Relaxed structures: P63/mmc Nb2AlC(0001) on Im-3m Nb(110)

9 cells of Nb2AlC(0001) on 10 of Nb(110), with [1-100] along [1-13]; the film is strained by +2.4% and +0.3% in the plane and −1.1% along its normal. The learned potential PET-MAD placed the film on the substrate, for up to three pairs of terminations. DFT then relaxed up to 6 Å on each side of the interface, with the rest of the substrate held and the rest of the film rigid, and the same atoms of each slab alone.

The interface (18 Al, 18 C and 86 Nb atoms), relaxed in r2SCAN+rVV10:
122
Lattice="0.951 5.3795 0 -14.2645 0 0 0 0 38.4" pbc="T T F"
Nb -12.365 2.686 7.609
Nb -9.512 2.686 7.609
Nb -6.659 2.686 7.609
Nb -3.806 2.686 7.609
Nb -0.953 2.686 7.609
Nb -10.463 5.376 7.609
Nb -7.61 5.376 7.609
Nb -4.757 5.376 7.609
Nb -1.904 5.376 7.609
Nb 0.949 5.376 7.609
Nb -13.316 1.343 9.834
Nb -10.463 1.343 9.834
Nb -7.61 1.343 9.834
Nb -4.757 1.343 9.834
Nb -1.904 1.343 9.834
Nb -11.414 4.033 9.834
Nb -8.561 4.033 9.834
Nb -5.708 4.033 9.834
Nb -2.855 4.033 9.834
Nb -0.002 4.033 9.834
Nb -11.412 0 12.181
Nb -8.559 0 12.181
Nb -5.706 0 12.181
Nb -2.853 0 12.181
Nb 0 0 12.181
Nb -12.363 2.69 12.181
Nb -9.51 2.69 12.181
Nb -6.657 2.69 12.181
Nb -3.804 2.69 12.181
Nb -0.951 2.69 12.181
Nb -13.31 1.298 14.529
Nb -10.451 1.301 14.465
Nb -1.9 1.341 14.549
Nb -7.617 1.399 14.471
Nb -4.755 1.405 14.521
Nb -11.403 3.967 14.495
Nb -8.556 4.043 14.46
Nb 0.002 4.011 14.547
Nb -5.715 4.111 14.495
Nb -2.85 4.059 14.54
Nb -2.844 0.038 16.837
Nb -8.561 0.085 16.821
Nb -5.669 0.159 16.8
Nb -12.406 2.521 16.802
Nb -0.96 2.621 16.846
Nb -9.552 2.71 16.814
Nb -6.622 2.821 16.805
Nb -3.779 2.815 16.819
Nb 0.922 5.23 16.835
Nb -10.521 5.285 16.78
Nb -10.126 0.25 19.267
Nb -13.235 0.87 19.272
Nb -2.009 1.389 19.278
Nb -5.047 1.924 19.258
Nb -8.105 2.582 19.267
Nb -11.212 3.271 19.269
Nb -0.018 3.824 19.278
Nb -3.05 4.338 19.269
Nb -6.098 4.922 19.261
C -0.643 0.221 20.529
C -3.706 0.772 20.516
C -6.764 1.361 20.491
C -9.83 2.029 20.5
C -12.898 2.629 20.518
C -1.7 3.187 20.527
C -4.758 3.745 20.502
C -7.819 4.383 20.494
C -10.888 5.028 20.506
Nb -5.404 0.176 21.748
Nb -8.47 0.78 21.73
Nb -11.53 1.416 21.729
Nb -0.33 2.009 21.75
Nb -6.463 3.161 21.738
Nb -9.523 3.788 21.729
Nb -12.586 4.409 21.737
Nb -3.396 2.577 21.755
Nb -1.387 4.982 21.757
Al -10.171 0.195 23.962
Al -13.235 0.793 23.962
Al -2.035 1.391 23.962
Al -5.099 1.988 23.962
Al -8.163 2.586 23.962
Al -11.228 3.184 23.962
Al -0.027 3.781 23.962
Al -3.092 4.379 23.962
Al -6.156 4.977 23.962
Nb -5.41 0.198 26.172
Nb -8.474 0.796 26.172
Nb -11.539 1.394 26.172
Nb -0.338 1.991 26.172
Nb -3.402 2.589 26.172
Nb -6.467 3.187 26.172
Nb -9.531 3.785 26.172
Nb -12.595 4.382 26.172
Nb -1.395 4.98 26.172
C -0.653 0.199 27.404
C -3.717 0.797 27.404
C -6.781 1.395 27.404
C -9.846 1.992 27.404
C -12.91 2.59 27.404
C -1.71 3.188 27.404
C -4.774 3.786 27.404
C -7.838 4.383 27.404
C -10.902 4.981 27.404
Nb -10.159 0.199 28.625
Nb -13.223 0.796 28.625
Nb -2.023 1.394 28.625
Nb -5.087 1.992 28.625
Nb -8.152 2.59 28.625
Nb -11.216 3.187 28.625
Nb -0.015 3.785 28.625
Nb -3.08 4.383 28.625
Nb -6.144 4.98 28.625
Al -5.389 0.202 30.817
Al -8.454 0.8 30.817
Al -11.518 1.398 30.817
Al -0.318 1.995 30.817
Al -3.382 2.593 30.817
Al -6.446 3.191 30.817
Al -9.51 3.788 30.817
Al -12.575 4.386 30.817
Al -1.374 4.984 30.817

The strained slab of P63/mmc Nb2AlC(0001) alone (18 Al, 18 C and 36 Nb atoms), relaxed in r2SCAN+rVV10:
72
Lattice="0.951 5.3795 0 -14.2645 0 0 0 0 25.6" pbc="T T F"
Nb -10.118 0.199 7.034
Nb -13.182 0.796 7.034
Nb -1.982 1.394 7.034
Nb -5.046 1.992 7.034
Nb -8.11 2.589 7.034
Nb -11.174 3.187 7.034
Nb 0.026 3.785 7.034
Nb -3.038 4.383 7.034
Nb -6.103 4.98 7.034
C -0.611 0.2 8.182
C -3.676 0.798 8.182
C -6.74 1.395 8.182
C -9.804 1.993 8.182
C -12.868 2.591 8.182
C -1.668 3.189 8.182
C -4.732 3.786 8.182
C -7.796 4.384 8.182
C -10.861 4.982 8.182
Nb -5.369 0.202 9.43
Nb -8.433 0.799 9.43
Nb -11.497 1.397 9.43
Nb -0.297 1.995 9.43
Nb -3.361 2.592 9.43
Nb -6.425 3.19 9.43
Nb -9.489 3.788 9.43
Nb -12.554 4.386 9.43
Nb -1.353 4.983 9.43
Al -10.138 0.196 11.672
Al -13.202 0.794 11.672
Al -2.002 1.392 11.672
Al -5.066 1.99 11.672
Al -8.13 2.587 11.672
Al -11.194 3.185 11.672
Al 0.006 3.783 11.672
Al -3.058 4.38 11.672
Al -6.122 4.978 11.672
Nb -5.377 0.2 13.882
Nb -8.441 0.797 13.882
Nb -11.505 1.395 13.882
Nb -0.305 1.993 13.882
Nb -3.369 2.59 13.882
Nb -6.433 3.188 13.882
Nb -9.497 3.786 13.882
Nb -12.562 4.384 13.882
Nb -1.362 4.981 13.882
C -0.62 0.201 15.114
C -3.684 0.798 15.114
C -6.748 1.396 15.114
C -9.812 1.994 15.114
C -12.877 2.591 15.114
C -1.676 3.189 15.114
C -4.74 3.787 15.114
C -7.805 4.385 15.114
C -10.869 4.982 15.114
Nb -10.126 0.2 16.335
Nb -13.19 0.798 16.335
Nb -1.99 1.395 16.335
Nb -5.054 1.993 16.335
Nb -8.118 2.591 16.335
Nb -11.182 3.189 16.335
Nb 0.018 3.786 16.335
Nb -3.046 4.384 16.335
Nb -6.111 4.982 16.335
Al -5.356 0.203 18.527
Al -8.42 0.801 18.527
Al -11.485 1.399 18.527
Al -0.284 1.997 18.527
Al -3.349 2.594 18.527
Al -6.413 3.192 18.527
Al -9.477 3.79 18.527
Al -12.541 4.388 18.527
Al -1.341 4.985 18.527

The interface (18 Al, 18 C and 86 Nb atoms), relaxed in r2SCAN+rVV10:
122
Lattice="0.951 5.3795 0 -14.2645 0 0 0 0 36" pbc="T T F"
Nb -12.365 2.686 6.529
Nb -9.512 2.686 6.529
Nb -6.659 2.686 6.529
Nb -3.806 2.686 6.529
Nb -0.953 2.686 6.529
Nb -10.463 5.376 6.529
Nb -7.61 5.376 6.529
Nb -4.757 5.376 6.529
Nb -1.904 5.376 6.529
Nb 0.949 5.376 6.529
Nb -13.316 1.343 8.755
Nb -10.463 1.343 8.755
Nb -7.61 1.343 8.755
Nb -4.757 1.343 8.755
Nb -1.904 1.343 8.755
Nb -11.414 4.033 8.755
Nb -8.561 4.033 8.755
Nb -5.708 4.033 8.755
Nb -2.855 4.033 8.755
Nb -0.002 4.033 8.755
Nb -11.412 0 11.102
Nb -8.559 0 11.102
Nb -5.706 0 11.102
Nb -2.853 0 11.102
Nb 0 0 11.102
Nb -12.363 2.69 11.102
Nb -9.51 2.69 11.102
Nb -6.657 2.69 11.102
Nb -3.804 2.69 11.102
Nb -0.951 2.69 11.102
Nb -13.326 1.291 13.402
Nb -10.475 1.283 13.369
Nb -7.586 1.346 13.382
Nb -4.725 1.409 13.431
Nb -1.878 1.374 13.444
Nb -11.43 3.968 13.38
Nb -8.56 3.99 13.362
Nb 0.014 4.018 13.426
Nb -5.677 4.069 13.414
Nb -2.813 4.11 13.432
Nb -7.669 5.32 15.635
Nb -12.315 2.472 15.706
Nb -9.533 2.51 15.66
Nb -6.673 2.797 15.73
Nb -3.707 2.908 15.708
Nb -10.463 5.142 15.687
Nb -13.251 5.262 15.749
Nb -2.787 0.143 15.784
Nb -5.695 0.206 15.75
Nb -0.852 2.714 15.753
Al -8.59 3.72 17.935
Al -7.446 0.811 17.957
Al -10.611 1.127 17.963
Al -13.623 1.486 18.007
Al -2.272 1.905 18.023
Al -5.058 2.237 17.975
Al -11.669 3.962 17.984
Al -0.406 4.394 18.032
Al -3.352 4.745 18.033
Nb -5.796 0.862 20.238
Nb -8.881 1.568 20.204
Nb -11.944 2.151 20.235
Nb -6.841 3.907 20.158
Nb -9.942 4.564 20.219
Nb -12.999 5.106 20.248
Nb -2.744 0.266 20.263
Nb -0.732 2.681 20.268
Nb -3.784 3.231 20.275
C -7.165 2.124 21.413
C -10.236 2.754 21.437
C -5.162 4.464 21.45
C -8.208 5.119 21.397
C -12.247 0.35 21.458
C -1.048 0.898 21.49
C -4.106 1.465 21.492
C -13.301 3.318 21.479
C -2.096 3.87 21.497
Nb -7.486 0.324 22.662
Nb -10.53 0.945 22.675
Nb -13.599 1.519 22.705
Nb -2.411 2.084 22.719
Nb -5.49 2.698 22.684
Nb -8.527 3.334 22.662
Nb -11.59 3.928 22.694
Nb -0.396 4.49 22.715
Nb -3.478 5.072 22.706
Al -2.707 0.321 24.903
Al -5.772 0.919 24.903
Al -8.836 1.516 24.903
Al -11.9 2.114 24.903
Al -0.7 2.712 24.903
Al -3.764 3.31 24.903
Al -6.828 3.907 24.903
Al -9.893 4.505 24.903
Al -12.957 5.103 24.903
Nb -7.466 0.316 27.122
Nb -10.53 0.914 27.122
Nb -13.595 1.512 27.122
Nb -2.394 2.109 27.122
Nb -5.458 2.707 27.122
Nb -8.523 3.305 27.122
Nb -11.587 3.903 27.122
Nb -0.387 4.5 27.122
Nb -3.451 5.098 27.122
C -12.228 0.313 28.338
C -1.028 0.911 28.338
C -4.092 1.508 28.338
C -7.156 2.106 28.338
C -10.22 2.704 28.338
C -13.284 3.302 28.338
C -2.084 3.899 28.338
C -5.148 4.497 28.338
C -8.213 5.095 28.338
Nb -2.723 0.313 29.501
Nb -5.787 0.91 29.501
Nb -8.851 1.508 29.501
Nb -11.915 2.106 29.501
Nb -0.715 2.704 29.501
Nb -3.779 3.301 29.501
Nb -6.843 3.899 29.501
Nb -9.908 4.497 29.501
Nb -12.972 5.095 29.501

The strained slab of P63/mmc Nb2AlC(0001) alone (18 Al, 18 C and 36 Nb atoms), relaxed in r2SCAN+rVV10:
72
Lattice="0.951 5.3795 0 -14.2645 0 0 0 0 25.6" pbc="T T F"
Al -7.446 0.272 7.082
Al -10.51 0.87 7.082
Al -13.575 1.468 7.082
Al -2.374 2.065 7.082
Al -5.438 2.663 7.082
Al -8.503 3.261 7.082
Al -11.567 3.859 7.082
Al -0.367 4.456 7.082
Al -3.431 5.054 7.082
Nb -2.686 0.272 9.266
Nb -5.75 0.87 9.266
Nb -8.814 1.468 9.266
Nb -11.878 2.066 9.266
Nb -0.678 2.663 9.266
Nb -3.742 3.261 9.266
Nb -6.806 3.859 9.266
Nb -9.87 4.457 9.266
Nb -12.935 5.054 9.266
C -12.187 0.276 10.499
C -0.987 0.874 10.499
C -4.051 1.472 10.499
C -7.116 2.069 10.499
C -10.18 2.667 10.499
C -13.244 3.265 10.499
C -2.044 3.863 10.499
C -5.108 4.46 10.499
C -8.172 5.058 10.499
Nb -7.428 0.28 11.727
Nb -10.492 0.878 11.727
Nb -13.556 1.476 11.727
Nb -2.356 2.073 11.727
Nb -5.42 2.671 11.727
Nb -8.485 3.269 11.727
Nb -11.549 3.866 11.727
Nb -0.349 4.464 11.727
Nb -3.413 5.062 11.727
Al -2.666 0.281 13.93
Al -5.73 0.879 13.93
Al -8.794 1.477 13.93
Al -11.858 2.075 13.93
Al -0.658 2.672 13.93
Al -3.722 3.27 13.93
Al -6.787 3.868 13.93
Al -9.851 4.465 13.93
Al -12.915 5.063 13.93
Nb -7.424 0.277 16.148
Nb -10.489 0.875 16.148
Nb -13.553 1.472 16.148
Nb -2.352 2.07 16.148
Nb -5.417 2.668 16.148
Nb -8.481 3.265 16.148
Nb -11.545 3.863 16.148
Nb -0.345 4.461 16.148
Nb -3.409 5.059 16.148
C -12.186 0.274 17.365
C -0.986 0.871 17.365
C -4.05 1.469 17.365
C -7.114 2.067 17.365
C -10.178 2.664 17.365
C -13.243 3.262 17.365
C -2.042 3.86 17.365
C -5.107 4.458 17.365
C -8.171 5.055 17.365
Nb -2.681 0.273 18.527
Nb -5.745 0.871 18.527
Nb -8.809 1.469 18.527
Nb -11.873 2.066 18.527
Nb -0.673 2.664 18.527
Nb -3.737 3.262 18.527
Nb -6.801 3.86 18.527
Nb -9.866 4.457 18.527
Nb -12.93 5.055 18.527
